Relaxed surfaces of La6FN5 (P3112)

Miller indices refer to the conventional cell with roughly a = 6.5 Å, c = 18.3 Å. A slab's termination, or an adsorbate's site, needn't be the most stable one. Unless it was free, the lattice is the bulk crystal's, which may come from another functional.

A (2-1-14) slab with N added as an adsorbate (9 F, 54 La and 46 N atoms), relaxed in RPBE with the first 72 atoms held:
109
Lattice="11.3373 0 0 0 22.6282 0 0 0 21.2543" pbc="T T F"
F 10.751 4.403 6.508
La 1.25 10.118 6.519
La 5.051 17.668 6.478
La 5.037 2.561 6.554
F 6.879 11.879 6.565
F 10.717 19.45 6.573
La 8.731 21.456 6.746
N 2.959 0.65 6.846
La 8.702 2.435 6.84
La 1.391 2.455 6.825
N 3.326 4.198 6.841
La 5.063 6.154 6.824
La 8.74 6.349 6.783
La 8.92 9.935 6.833
La 4.833 9.97 6.828
N 3.047 11.7 6.839
La 1.239 13.758 6.824
La 8.963 13.862 6.76
La 4.99 14.037 6.845
La 1.442 17.501 6.835
La 8.672 17.495 6.828
N 3.222 19.347 6.842
La 1.327 21.469 6.76
N 10.698 0.416 6.88
N 7.126 0.64 6.855
N 6.78 4.257 6.856
La 1.317 6.471 6.855
N 7.121 8.031 6.876
N 10.676 8.19 6.859
N 2.965 8.267 6.865
N 10.752 11.947 6.868
N 10.593 15.537 6.855
N 3.306 15.811 6.856
N 6.868 15.814 6.853
N 6.851 19.415 6.854
La 5.03 21.299 6.876
La 10.703 0.608 9.239
N 5.011 6.293 9.338
La 6.931 8.185 9.274
La 3.251 11.979 9.343
N 1.293 13.841 9.33
La 10.709 15.74 9.265
La 3.046 19.52 9.345
La 3.046 0.553 9.409
La 7.017 0.551 9.403
N 1.251 2.485 9.389
F 5.042 2.497 9.373
N 8.817 2.493 9.378
La 3.058 4.434 9.355
La 7.028 4.474 9.381
N 1.293 6.231 9.425
N 8.818 6.265 9.378
La 3.251 8.094 9.411
La 10.613 8.051 9.38
F 1.254 10.036 9.377
N 5.04 10.036 9.377
N 8.835 10.036 9.377
La 10.613 12.022 9.374
N 5.011 13.78 9.416
N 8.818 13.808 9.377
La 3.058 15.639 9.399
La 7.028 15.598 9.373
N 1.251 17.588 9.365
F 5.042 17.576 9.381
N 8.817 17.58 9.376
La 7.017 19.522 9.351
N 1.315 21.35 9.377
N 5.038 21.35 9.377
N 8.751 21.35 9.377
La 10.709 4.333 9.489
La 6.931 11.888 9.48
La 10.703 19.465 9.515
N 6.81 15.436 11.841
N 6.812 19.787 11.821
N 6.996 0.741 11.89
N 3.139 0.845 11.892
La 1.448 2.599 11.944
La 8.671 2.587 11.944
N 3.337 4.247 11.904
N 6.817 4.274 11.901
N 10.601 4.578 11.893
La 5.003 6.021 11.925
La 1.235 6.327 11.937
N 10.768 8.105 11.892
N 3.021 8.378 11.91
La 4.815 10.09 11.944
La 8.907 10.106 11.923
N 3.004 11.748 11.882
N 10.585 11.749 11.87
N 7.059 12.049 11.886
La 1.352 13.648 11.947
La 5.02 13.902 11.945
N 2.88 15.483 11.924
N 2.885 19.637 11.922
N 10.617 19.79 11.873
La 4.931 21.255 11.893
La 8.967 6.229 11.991
La 1.699 17.55 12.005
La 1.235 21.277 12.018
La 8.634 13.718 12.07
La 8.602 21.275 12.11
F 10.669 0.685 12.171
F 6.827 8.129 12.216
La 1.226 9.949 12.243
La 9.257 17.651 12.244
La 5.048 2.404 12.26
F 10.921 15.678 12.276
La 6.013 17.579 12.985
N 7.897 17.678 13.878

A (2-1-14) slab with N added as an adsorbate (9 F, 54 La and 46 N atoms), relaxed in RPBE with the first 72 atoms held:
109
Lattice="11.3373 0 0 0 22.6282 0 0 0 21.2543" pbc="T T F"
F 10.751 4.403 6.508
La 1.25 10.118 6.519
La 5.051 17.668 6.478
La 5.037 2.561 6.554
F 6.879 11.879 6.565
F 10.717 19.45 6.573
La 8.731 21.456 6.746
N 2.959 0.65 6.846
La 8.702 2.435 6.84
La 1.391 2.455 6.825
N 3.326 4.198 6.841
La 5.063 6.154 6.824
La 8.74 6.349 6.783
La 8.92 9.935 6.833
La 4.833 9.97 6.828
N 3.047 11.7 6.839
La 1.239 13.758 6.824
La 8.963 13.862 6.76
La 4.99 14.037 6.845
La 1.442 17.501 6.835
La 8.672 17.495 6.828
N 3.222 19.347 6.842
La 1.327 21.469 6.76
N 10.698 0.416 6.88
N 7.126 0.64 6.855
N 6.78 4.257 6.856
La 1.317 6.471 6.855
N 7.121 8.031 6.876
N 10.676 8.19 6.859
N 2.965 8.267 6.865
N 10.752 11.947 6.868
N 10.593 15.537 6.855
N 3.306 15.811 6.856
N 6.868 15.814 6.853
N 6.851 19.415 6.854
La 5.03 21.299 6.876
La 10.703 0.608 9.239
N 5.011 6.293 9.338
La 6.931 8.185 9.274
La 3.251 11.979 9.343
N 1.293 13.841 9.33
La 10.709 15.74 9.265
La 3.046 19.52 9.345
La 3.046 0.553 9.409
La 7.017 0.551 9.403
N 1.251 2.485 9.389
F 5.042 2.497 9.373
N 8.817 2.493 9.378
La 3.058 4.434 9.355
La 7.028 4.474 9.381
N 1.293 6.231 9.425
N 8.818 6.265 9.378
La 3.251 8.094 9.411
La 10.613 8.051 9.38
F 1.254 10.036 9.377
N 5.04 10.036 9.377
N 8.835 10.036 9.377
La 10.613 12.022 9.374
N 5.011 13.78 9.416
N 8.818 13.808 9.377
La 3.058 15.639 9.399
La 7.028 15.598 9.373
N 1.251 17.588 9.365
F 5.042 17.576 9.381
N 8.817 17.58 9.376
La 7.017 19.522 9.351
N 1.315 21.35 9.377
N 5.038 21.35 9.377
N 8.751 21.35 9.377
La 10.709 4.333 9.489
La 6.931 11.888 9.48
La 10.703 19.465 9.515
F 10.692 17.614 11.287
N 6.721 11.983 11.829
N 10.718 20.281 11.805
N 6.822 0.687 11.885
N 3.211 0.823 11.902
La 1.44 2.59 11.927
La 8.708 2.593 11.934
N 3.314 4.311 11.898
N 6.916 4.311 11.889
N 10.514 4.49 11.889
La 4.96 6.059 11.925
La 1.242 6.332 11.941
N 2.959 8.189 11.897
N 10.714 8.179 11.891
La 9 10.038 11.931
N 3.151 11.635 11.863
N 10.684 11.696 11.874
N 6.851 15.779 11.879
N 3.305 15.949 11.898
N 3.119 19.348 11.923
N 7.004 19.437 11.901
La 5.037 21.392 11.875
La 8.913 6.184 11.994
La 4.938 10.126 11.96
La 1.185 13.711 11.975
La 5.088 13.841 11.963
N 10.719 15.023 12.029
La 1.363 21.317 12.035
La 8.859 13.764 12.062
La 1.523 17.527 12.089
La 8.524 17.515 12.054
La 8.692 21.302 12.057
F 6.924 8.127 12.224
La 1.319 9.967 12.221
La 4.998 17.615 12.207
F 10.772 0.844 12.256
La 5.06 2.418 12.275

A (2-1-14) slab (9 F, 54 La and 45 N atoms), relaxed in RPBE with the first 72 atoms held:
108
Lattice="11.3373 0 0 0 22.6282 0 0 0 21.2543" pbc="T T F"
F 10.751 4.403 6.508
La 1.25 10.118 6.519
La 5.051 17.668 6.478
La 5.037 2.561 6.554
F 6.879 11.879 6.565
F 10.717 19.45 6.573
La 8.731 21.456 6.746
N 2.959 0.65 6.846
La 8.702 2.435 6.84
La 1.391 2.455 6.825
N 3.326 4.198 6.841
La 5.063 6.154 6.824
La 8.74 6.349 6.783
La 8.92 9.935 6.833
La 4.833 9.97 6.828
N 3.047 11.7 6.839
La 1.239 13.758 6.824
La 8.963 13.862 6.76
La 4.99 14.037 6.845
La 1.442 17.501 6.835
La 8.672 17.495 6.828
N 3.222 19.347 6.842
La 1.327 21.469 6.76
N 10.698 0.416 6.88
N 7.126 0.64 6.855
N 6.78 4.257 6.856
La 1.317 6.471 6.855
N 7.121 8.031 6.876
N 10.676 8.19 6.859
N 2.965 8.267 6.865
N 10.752 11.947 6.868
N 10.593 15.537 6.855
N 3.306 15.811 6.856
N 6.868 15.814 6.853
N 6.851 19.415 6.854
La 5.03 21.299 6.876
La 10.703 0.608 9.239
N 5.011 6.293 9.338
La 6.931 8.185 9.274
La 3.251 11.979 9.343
N 1.293 13.841 9.33
La 10.709 15.74 9.265
La 3.046 19.52 9.345
La 3.046 0.553 9.409
La 7.017 0.551 9.403
N 1.251 2.485 9.389
F 5.042 2.497 9.373
N 8.817 2.493 9.378
La 3.058 4.434 9.355
La 7.028 4.474 9.381
N 1.293 6.231 9.425
N 8.818 6.265 9.378
La 3.251 8.094 9.411
La 10.613 8.051 9.38
F 1.254 10.036 9.377
N 5.04 10.036 9.377
N 8.835 10.036 9.377
La 10.613 12.022 9.374
N 5.011 13.78 9.416
N 8.818 13.808 9.377
La 3.058 15.639 9.399
La 7.028 15.598 9.373
N 1.251 17.588 9.365
F 5.042 17.576 9.381
N 8.817 17.58 9.376
La 7.017 19.522 9.351
N 1.315 21.35 9.377
N 5.038 21.35 9.377
N 8.751 21.35 9.377
La 10.709 4.333 9.489
La 6.931 11.888 9.48
La 10.703 19.465 9.515
N 3.218 0.723 11.911
N 6.849 0.66 11.902
La 1.443 2.57 11.921
La 8.671 2.574 11.926
N 3.309 4.253 11.9
N 6.857 4.253 11.904
N 10.597 4.538 11.9
La 4.994 6.024 11.914
La 1.237 6.315 11.933
N 10.757 8.114 11.891
N 3.045 8.385 11.914
La 4.827 10.105 11.932
La 8.914 10.14 11.925
N 2.96 11.803 11.892
N 10.671 11.886 11.897
N 7.131 12.034 11.88
La 1.317 13.598 11.902
La 5.064 13.926 11.932
N 6.774 15.819 11.9
N 3.331 15.875 11.913
La 1.391 17.621 11.931
La 8.702 17.64 11.916
N 2.958 19.422 11.908
N 7.125 19.433 11.901
N 10.701 19.65 11.875
La 5.03 21.399 11.877
La 8.968 6.213 11.997
La 8.742 13.722 11.973
La 1.326 21.235 11.994
La 8.731 21.248 12.005
F 10.717 0.621 12.201
F 6.878 8.188 12.188
La 1.246 9.953 12.242
F 10.751 15.672 12.243
La 5.037 17.517 12.203
La 5.052 2.4 12.288

A (2-1-12) slab (9 F, 54 La and 45 N atoms), relaxed in RPBE:
108
Lattice="11.3373 0 0 0 19.5832 0 0 0 24.849" pbc="T T F"
La 10.676 5.519 7.845
La 1.295 15.567 7.925
La 8.726 15.634 7.908
F 5.031 4.013 8.485
N 10.606 14.218 8.477
N 0.932 4.041 8.636
N 9.108 4.02 8.635
N 2.92 13.996 8.633
N 7.238 13.962 8.623
La 10.695 2.154 8.741
La 4.916 12.679 8.805
La 2.942 2.572 8.901
La 7.115 2.566 8.896
La 8.931 12.326 8.923
La 1.26 12.186 8.984
F 7.001 10.446 9.227
La 1.353 8.705 9.546
N 3.075 10.487 9.508
N 5.009 0.622 9.635
N 1.389 0.817 9.598
N 8.669 0.811 9.591
N 10.871 10.348 9.74
N 10.687 6.828 9.903
La 3.069 18.671 9.887
La 6.974 18.67 9.901
La 4.96 8.663 9.992
La 9.011 8.668 9.959
N 1.284 16.562 10.047
La 10.684 18.443 9.969
N 8.738 16.585 10.074
F 5.041 16.75 10.418
N 3.182 7.1 10.513
N 6.844 6.945 10.643
La 5.063 5.134 10.762
La 1.376 5.204 10.78
La 8.688 5.162 10.82
La 7.019 14.768 10.901
La 10.705 14.838 10.861
La 3.029 14.822 10.95
N 4.995 13.067 11.136
N 3.156 3.368 11.163
N 6.878 3.358 11.17
N 8.853 12.99 11.291
F 10.7 3.23 11.364
N 1.277 13.034 11.369
La 5.022 1.475 11.805
La 3.232 11.28 11.849
La 6.978 11.191 11.94
La 10.675 11.289 11.919
La 1.249 1.364 11.986
La 8.794 1.369 11.992
F 1.323 9.409 12.424
N 5.029 9.409 12.424
N 8.863 9.409 12.424
N 3.071 19.201 12.424
N 6.97 19.201 12.424
N 10.69 19.201 12.424
La 10.675 7.529 12.93
La 6.978 7.627 12.909
La 8.794 17.449 12.857
La 1.249 17.454 12.863
La 3.232 7.538 13
La 5.022 17.343 13.044
N 1.277 5.784 13.48
F 10.7 15.588 13.485
N 8.853 5.828 13.558
N 4.995 5.751 13.713
N 3.156 15.45 13.686
N 6.878 15.46 13.679
La 3.029 3.996 13.899
La 7.019 4.05 13.948
La 10.705 3.98 13.988
La 8.688 13.656 14.029
La 1.376 13.614 14.069
La 5.063 13.684 14.087
N 6.844 11.873 14.206
N 3.182 11.718 14.336
F 5.041 2.068 14.431
N 8.738 2.234 14.775
N 1.284 2.256 14.802
La 6.974 0.148 14.948
La 10.684 0.375 14.88
La 4.96 10.155 14.857
La 9.011 10.15 14.89
N 10.687 11.991 14.946
La 3.069 0.147 14.962
N 10.871 8.47 15.109
N 5.009 18.196 15.213
N 3.075 8.331 15.341
La 1.353 10.113 15.303
N 1.389 18.001 15.251
N 8.669 18.007 15.257
F 7.001 8.372 15.622
La 8.931 6.493 15.926
La 1.26 6.632 15.865
La 2.942 16.246 15.948
La 4.916 6.139 16.044
La 7.115 16.252 15.952
La 10.695 16.665 16.108
N 2.92 4.822 16.216
N 7.238 4.856 16.226
N 0.932 14.777 16.213
N 9.108 14.798 16.214
N 10.606 4.6 16.372
F 5.031 14.805 16.364
La 8.726 3.184 16.941
La 1.295 3.251 16.924
La 10.676 13.299 17.004

A (2-1-12) slab with N added as an adsorbate (9 F, 54 La and 46 N atoms), relaxed in RPBE with the first 69 atoms held:
109
Lattice="11.3373 0 0 0 19.5832 0 0 0 24.849" pbc="T T F"
La 10.676 5.519 6.595
La 1.295 15.567 6.675
La 8.726 15.634 6.658
F 5.031 4.013 7.235
N 10.606 14.218 7.227
N 0.932 4.041 7.386
N 9.108 4.02 7.385
N 2.92 13.996 7.383
N 7.238 13.962 7.373
La 10.695 2.154 7.491
La 7.115 2.566 7.646
La 4.916 12.679 7.555
La 2.942 2.572 7.651
La 1.26 12.186 7.734
La 8.931 12.326 7.673
F 7.001 10.446 7.977
N 1.389 0.817 8.348
N 8.669 0.811 8.341
La 1.353 8.705 8.296
N 3.075 10.487 8.258
N 5.009 0.622 8.385
N 10.871 10.348 8.49
La 3.069 18.671 8.637
N 10.687 6.828 8.653
La 4.96 8.663 8.742
La 9.011 8.668 8.709
La 10.684 18.443 8.719
La 6.974 18.67 8.651
N 1.284 16.562 8.797
N 8.738 16.585 8.824
F 5.041 16.75 9.168
N 3.182 7.1 9.263
N 6.844 6.945 9.393
La 5.063 5.134 9.512
La 1.376 5.204 9.53
La 8.688 5.162 9.57
La 10.705 14.838 9.611
La 3.029 14.822 9.7
La 7.019 14.768 9.651
N 3.156 3.368 9.913
N 6.878 3.358 9.92
N 4.995 13.067 9.886
N 8.853 12.99 10.041
F 10.7 3.23 10.114
N 1.277 13.034 10.119
La 5.022 1.475 10.555
La 3.232 11.28 10.599
La 1.249 1.364 10.736
La 8.794 1.369 10.742
La 6.978 11.191 10.69
La 10.675 11.289 10.669
F 1.323 9.409 11.174
N 5.029 9.409 11.174
N 8.863 9.409 11.174
N 3.071 19.201 11.174
N 6.97 19.201 11.174
N 10.69 19.201 11.174
La 8.794 17.449 11.607
La 1.249 17.454 11.613
La 3.232 7.538 11.75
La 10.675 7.529 11.68
La 6.978 7.627 11.659
La 5.022 17.343 11.794
N 1.277 5.784 12.23
F 10.7 15.588 12.235
N 8.853 5.828 12.308
N 3.156 15.45 12.436
N 6.878 15.46 12.429
N 4.995 5.751 12.463
La 3.054 4.015 12.731
La 10.706 4.03 12.711
La 7.002 4.079 12.766
La 1.373 13.605 12.812
La 5.061 13.682 12.824
La 8.694 13.661 12.765
N 6.868 11.89 12.935
N 3.172 11.751 13.076
F 5.033 2.068 13.196
N 1.331 2.191 13.433
N 8.687 2.187 13.442
La 4.946 10.167 13.619
La 3.078 0.144 13.676
La 6.964 0.147 13.668
La 9.021 10.161 13.659
N 10.675 12.02 13.682
N 10.86 8.536 13.82
La 10.689 0.471 13.884
N 1.424 17.989 14.023
N 8.621 17.991 14.03
N 5.012 18.187 13.969
N 3.122 8.432 14.062
La 1.366 10.104 14.074
F 7.008 8.464 14.345
La 8.911 6.472 14.737
La 1.259 6.567 14.669
La 2.953 16.226 14.693
La 7.098 16.235 14.698
La 4.942 6.23 14.827
La 10.692 16.603 14.784
N 2.965 4.993 14.926
N 7.155 5.045 14.933
N 0.924 14.769 14.967
N 9.113 14.789 14.968
N 10.653 4.697 15.065
F 5.028 14.765 15.122
La 8.886 3.04 15.726
La 1.115 3.081 15.723
La 10.672 13.272 15.754
N 10.69 1.696 15.889
